Relaxed crystal structures

Tl3Mn5O14 (R-3m), relaxed in r2SCAN+U:
{"group": "R-3m", "cell": {"a": 6.945, "c": 16.961}, "sites": [["Mn", "3a", 0, 0, 0], ["Tl", "9d", 0.5, 0, 0.5], ["Mn", "3b", 0, 0, 0.5], ["Mn", "9e", 0.5, 0, 0], ["O", "6c", 0, 0, 0.1119], ["O", "18h", 0.1979, 0.8021, 0.2239], ["O", "18h", 0.8028, 0.1972, 0.0237]]}

Mn2Ga2O7 (Fd-3m), relaxed in r2SCAN+U:
{"group": "Fd-3m", "origin": 2, "cell": {"a": 9.406}, "sites": [["Ga", "16d", 0.5, 0.5, 0.5], ["Mn", "16c", 0, 0, 0], ["O", "48f", 0.3394, 0.125, 0.125], ["O", "8b", 0.375, 0.375, 0.375]]}
